Relaxed surfaces of ScV3O9 (C2/c)

Miller indices refer to the conventional cell with roughly a = 14.4 Å, b = 7.2 Å, c = 10.3 Å, beta = 125.9°. A slab's termination, or an adsorbate's site, needn't be the most stable one. Unless it was free, the lattice is the bulk crystal's, which may come from another functional.

A (100) slab (36 O, 4 Sc and 12 V atoms), relaxed in r2SCAN with the first 22 atoms held:
52
Lattice="7.1353 0 0 0 10.2924 0 0 0 26.5455" pbc="T T F"
O 5.876 0.484 11.173
O 1.259 5.63 11.173
O 0.723 2.393 11.499
O 6.413 7.54 11.499
V 2.837 5.065 11.726
V 4.298 10.211 11.726
O 3.348 1.191 12.196
O 3.787 6.337 12.196
O 2.652 4.001 12.982
O 4.483 9.147 12.982
Sc 1.784 2.115 13.273
Sc 5.351 7.261 13.273
O 0.915 0.229 13.564
O 6.22 5.375 13.564
O 0.22 3.039 14.35
O 6.915 8.186 14.35
V 6.405 4.312 14.819
V 0.73 9.458 14.819
O 2.845 1.837 15.046
O 4.29 6.983 15.046
O 4.827 3.746 15.373
O 2.309 8.892 15.373
O 4.575 4.539 7.671
O 2.848 9.272 7.792
O 3.797 2.241 8.617
Sc 2.735 0.668 8.81
V 4.629 3.719 9.006
O 3.751 6.983 8.968
V 2.742 8.181 9.109
O 0.846 0.822 9.281
O 1.077 7.656 9.304
O 6.205 2.877 9.45
O 6.155 5.582 9.619
V 6.958 1.649 10.347
V 0.047 6.592 10.349
O 3.352 9.551 10.304
O 3.622 4.293 10.367
V 3.614 2.784 16.196
O 0.054 5.083 16.179
V 3.39 7.727 16.198
O 6.92 10.117 16.241
O 2.587 3.794 16.926
O 2.638 6.499 17.095
O 4.645 1.72 17.242
O 4.414 8.554 17.264
V 6.309 1.196 17.437
V 1.062 5.657 17.539
O 0.184 2.393 17.578
Sc 6.303 8.709 17.735
O 0.229 7.135 17.928
O 6.416 0.104 18.754
O 1.007 4.837 18.875

A (100) slab (36 O, 4 Sc and 12 V atoms), relaxed in r2SCAN with the first 27 atoms held:
52
Lattice="7.1353 0 0 0 10.2924 0 0 0 26.5455" pbc="T T F"
O 4.575 4.539 6.421
O 2.848 9.272 6.542
O 3.797 2.241 7.367
Sc 2.735 0.668 7.56
O 3.751 6.983 7.718
V 4.629 3.719 7.756
V 2.742 8.181 7.859
O 0.846 0.822 8.031
O 1.077 7.656 8.054
O 6.205 2.877 8.2
O 6.155 5.582 8.369
V 6.958 1.649 9.097
O 3.622 4.293 9.117
V 0.047 6.592 9.099
O 3.352 9.551 9.054
O 5.876 0.484 9.923
O 1.259 5.63 9.923
O 0.723 2.393 10.249
O 6.413 7.54 10.249
V 2.837 5.065 10.476
V 4.298 10.211 10.476
O 3.348 1.191 10.946
O 3.787 6.337 10.946
O 2.652 4.001 11.732
O 4.483 9.147 11.732
Sc 1.784 2.115 12.023
Sc 5.351 7.261 12.023
O 6.338 5.497 12.4
O 0.866 0.252 12.524
O 0.173 3.009 12.997
O 6.894 8.191 13.169
V 6.455 4.316 13.571
V 0.621 9.462 13.738
O 2.836 1.902 13.764
O 4.273 7.17 13.815
O 4.827 3.866 13.997
O 2.129 8.868 14.437
V 3.656 2.856 14.877
O 0.081 4.952 15.01
V 3.356 7.741 15.054
O 6.749 10.079 15.133
O 2.63 3.811 15.659
O 2.655 6.419 15.858
O 4.673 1.833 15.96
O 4.345 8.51 16.199
V 6.274 1.196 16.295
V 1.06 5.65 16.325
O 0.255 2.302 16.383
O 0.206 7.128 16.669
Sc 6.227 8.695 16.658
O 6.309 0.123 17.636
O 1.043 4.854 17.678

A (100) slab with OH added as an adsorbate (1 H, 37 O, 4 Sc and 12 V atoms, net moment 1 μB), relaxed in r2SCAN with the first 27 atoms held:
54
Lattice="7.1353 0 0 0 10.2924 0 0 0 26.5455" pbc="T T F"
O 4.575 4.539 6.421
O 2.848 9.272 6.542
O 3.797 2.241 7.367
Sc 2.735 0.668 7.56
O 3.751 6.983 7.718
V 4.629 3.719 7.756
V 2.742 8.181 7.859
O 0.846 0.822 8.031
O 1.077 7.656 8.054
O 6.205 2.877 8.2
O 6.155 5.582 8.369
V 6.958 1.649 9.097
O 3.622 4.293 9.117
V 0.047 6.592 9.099
O 3.352 9.551 9.054
O 5.876 0.484 9.923
O 1.259 5.63 9.923
O 0.723 2.393 10.249
O 6.413 7.54 10.249
V 2.837 5.065 10.476
V 4.298 10.211 10.476
O 3.348 1.191 10.946
O 3.787 6.337 10.946
O 2.652 4.001 11.732
O 4.483 9.147 11.732
Sc 1.784 2.115 12.023
Sc 5.351 7.261 12.023
O 6.211 5.37 12.322
O 0.949 0.288 12.38
O 6.985 8.119 12.952
O 0.349 3.16 13.144
V 6.5 4.401 13.623
V 0.683 9.415 13.562
O 2.861 1.879 13.91
O 4.361 7.096 13.877
O 4.894 3.781 14.134
O 2.226 8.806 14.256
O 6.894 10.05 14.836
V 3.632 2.923 14.936
O 7.133 5.411 14.907
V 3.391 7.776 15.027
O 2.341 4.006 15.333
O 2.581 6.515 15.937
O 6.982 2.55 16.1
O 4.319 8.69 16.098
V 0.865 6.096 16.314
O 4.285 2.196 16.358
Sc 6.189 9.237 16.481
O 0.115 7.575 16.7
V 5.923 2.131 17.2
O 0.751 5.155 17.594
O 6.178 0.493 17.676
H 6.694 3.987 18.402
O 6.055 3.258 18.533

A (100) slab with OH added as an adsorbate (1 H, 37 O, 4 Sc and 12 V atoms, net moment 1 μB), relaxed in r2SCAN with the first 27 atoms held:
54
Lattice="7.1353 0 0 0 10.2924 0 0 0 26.5455" pbc="T T F"
O 4.575 4.539 6.421
O 2.848 9.272 6.542
O 3.797 2.241 7.367
Sc 2.735 0.668 7.56
O 3.751 6.983 7.718
V 4.629 3.719 7.756
V 2.742 8.181 7.859
O 0.846 0.822 8.031
O 1.077 7.656 8.054
O 6.205 2.877 8.2
O 6.155 5.582 8.369
V 6.958 1.649 9.097
O 3.622 4.293 9.117
V 0.047 6.592 9.099
O 3.352 9.551 9.054
O 5.876 0.484 9.923
O 1.259 5.63 9.923
O 0.723 2.393 10.249
O 6.413 7.54 10.249
V 2.837 5.065 10.476
V 4.298 10.211 10.476
O 3.348 1.191 10.946
O 3.787 6.337 10.946
O 2.652 4.001 11.732
O 4.483 9.147 11.732
Sc 1.784 2.115 12.023
Sc 5.351 7.261 12.023
O 1.036 0.214 12.361
O 6.238 5.402 12.398
O 6.965 8.172 13.019
O 0.215 3.01 13.056
V 6.485 4.315 13.62
V 0.685 9.452 13.606
O 4.316 7.18 13.841
O 2.821 1.911 13.877
O 4.851 3.806 14.193
O 2.175 8.897 14.388
O 6.813 10.289 14.77
O 0.159 5.061 14.941
V 3.76 2.717 14.971
V 3.381 7.794 15.06
O 4.685 1.629 15.937
O 2.609 3.588 15.924
O 2.594 6.468 15.863
V 6.389 1.026 16.165
O 4.327 8.582 16.194
O 0.264 2.246 16.264
V 0.916 5.974 16.319
O 0.023 7.396 16.548
O 6.472 0.069 17.552
Sc 5.811 8.454 17.577
O 0.886 5.159 17.665
O 5.28 7.762 19.206
H 5.073 7.328 20.029

A (100) slab (36 O, 4 Sc and 12 V atoms), relaxed in r2SCAN with the first 27 atoms held:
52
Lattice="7.1353 0 0 0 10.2924 0 0 0 26.5455" pbc="T T F"
O 4.575 4.539 6.421
O 2.848 9.272 6.542
O 3.797 2.241 7.367
Sc 2.735 0.668 7.56
O 3.751 6.983 7.718
V 4.629 3.719 7.756
V 2.742 8.181 7.859
O 0.846 0.822 8.031
O 1.077 7.656 8.054
O 6.205 2.877 8.2
O 6.155 5.582 8.369
V 6.958 1.649 9.097
O 3.622 4.293 9.117
V 0.047 6.592 9.099
O 3.352 9.551 9.054
O 5.876 0.484 9.923
O 1.259 5.63 9.923
O 0.723 2.393 10.249
O 6.413 7.54 10.249
V 2.837 5.065 10.476
V 4.298 10.211 10.476
O 3.348 1.191 10.946
O 3.787 6.337 10.946
O 2.652 4.001 11.732
O 4.483 9.147 11.732
Sc 1.784 2.115 12.023
Sc 5.351 7.261 12.023
O 6.137 5.344 12.05
O 1.03 0.234 12.515
O 0.07 3.049 12.765
O 0.065 7.961 12.792
V 6.38 4.351 13.328
V 0.823 9.222 13.547
O 2.902 2.068 13.887
O 4.428 7.019 13.936
O 4.813 4.044 14.056
O 2.383 8.764 14.312
O 0.228 5.325 14.508
O 6.916 9.579 14.869
V 3.602 3.112 14.969
O 7.045 2.05 15.104
V 3.454 7.647 15.131
O 2.435 4.038 15.667
O 2.444 6.5 15.917
V 0.806 5.452 16.103
O 4.674 2.444 16.268
O 4.463 8.477 16.274
V 6.422 2.256 16.529
Sc 6.332 8.992 16.557
O 0.015 6.834 16.683
O 0.081 4.049 16.898
O 6.565 0.691 17.277

A (100) slab (36 O, 4 Sc and 12 V atoms), relaxed in HSE06+D4 with the first 27 atoms held:
52
Lattice="7.1353 0 0 0 10.2924 0 0 0 26.5455" pbc="T T F"
O 4.575 4.539 6.421
O 2.848 9.272 6.542
O 3.797 2.241 7.367
Sc 2.735 0.668 7.56
O 3.751 6.983 7.718
V 4.629 3.719 7.756
V 2.742 8.181 7.859
O 0.846 0.822 8.031
O 1.077 7.656 8.054
O 6.205 2.877 8.2
O 6.155 5.582 8.369
V 6.958 1.649 9.097
O 3.622 4.293 9.117
V 0.047 6.592 9.099
O 3.352 9.551 9.054
O 5.876 0.484 9.923
O 1.259 5.63 9.923
O 0.723 2.393 10.249
O 6.413 7.54 10.249
V 2.837 5.065 10.476
V 4.298 10.211 10.476
O 3.348 1.191 10.946
O 3.787 6.337 10.946
O 2.652 4.001 11.732
O 4.483 9.147 11.732
Sc 1.784 2.115 12.023
Sc 5.351 7.261 12.023
O 6.394 5.543 12.416
O 0.783 0.292 12.52
O 0.213 3.063 12.997
O 6.88 8.219 13.144
V 6.455 4.334 13.539
O 2.861 1.85 13.724
V 0.598 9.479 13.699
O 4.83 3.857 13.826
O 4.274 7.181 13.82
O 2.139 8.901 14.299
V 3.745 2.806 14.773
V 3.266 7.73 14.972
O 7.103 4.922 15.053
O 6.762 10.036 15.134
O 2.784 3.71 15.621
O 2.435 6.421 15.653
O 4.859 1.864 15.819
O 4.164 8.457 16.194
V 6.384 1.179 16.281
V 0.892 5.74 16.308
O 0.422 2.193 16.424
Sc 6.05 8.712 16.619
O 0.017 7.158 16.728
O 6.25 0.108 17.602
O 1.056 4.913 17.609

A (100) slab with OH added as an adsorbate (1 H, 37 O, 4 Sc and 12 V atoms, net moment 1 μB), relaxed in HSE06+D4 with the first 27 atoms held:
54
Lattice="7.1353 0 0 0 10.2924 0 0 0 26.5455" pbc="T T F"
O 4.575 4.539 6.421
O 2.848 9.272 6.542
O 3.797 2.241 7.367
Sc 2.735 0.668 7.56
O 3.751 6.983 7.718
V 4.629 3.719 7.756
V 2.742 8.181 7.859
O 0.846 0.822 8.031
O 1.077 7.656 8.054
O 6.205 2.877 8.2
O 6.155 5.582 8.369
V 6.958 1.649 9.097
O 3.622 4.293 9.117
V 0.047 6.592 9.099
O 3.352 9.551 9.054
O 5.876 0.484 9.923
O 1.259 5.63 9.923
O 0.723 2.393 10.249
O 6.413 7.54 10.249
V 2.837 5.065 10.476
V 4.298 10.211 10.476
O 3.348 1.191 10.946
O 3.787 6.337 10.946
O 2.652 4.001 11.732
O 4.483 9.147 11.732
Sc 1.784 2.115 12.023
Sc 5.351 7.261 12.023
O 6.22 5.382 12.328
O 0.926 0.309 12.376
O 6.98 8.142 12.923
O 0.362 3.185 13.119
V 0.673 9.424 13.528
V 6.514 4.402 13.598
O 2.91 1.86 13.878
O 4.339 7.107 13.86
O 4.925 3.746 14.09
O 2.225 8.822 14.178
O 6.901 10.027 14.809
V 3.699 2.867 14.89
O 0.001 5.373 14.896
V 3.36 7.799 14.974
O 2.402 3.931 15.341
O 2.516 6.572 15.872
O 4.274 8.712 16.036
O 7.054 2.472 16.101
O 4.365 2.128 16.277
V 0.832 6.118 16.285
Sc 6.146 9.227 16.431
O 0.034 7.558 16.658
V 5.978 2.085 17.167
O 6.195 0.458 17.649
O 0.763 5.191 17.554
H 6.71 3.964 18.363
O 6.078 3.231 18.472
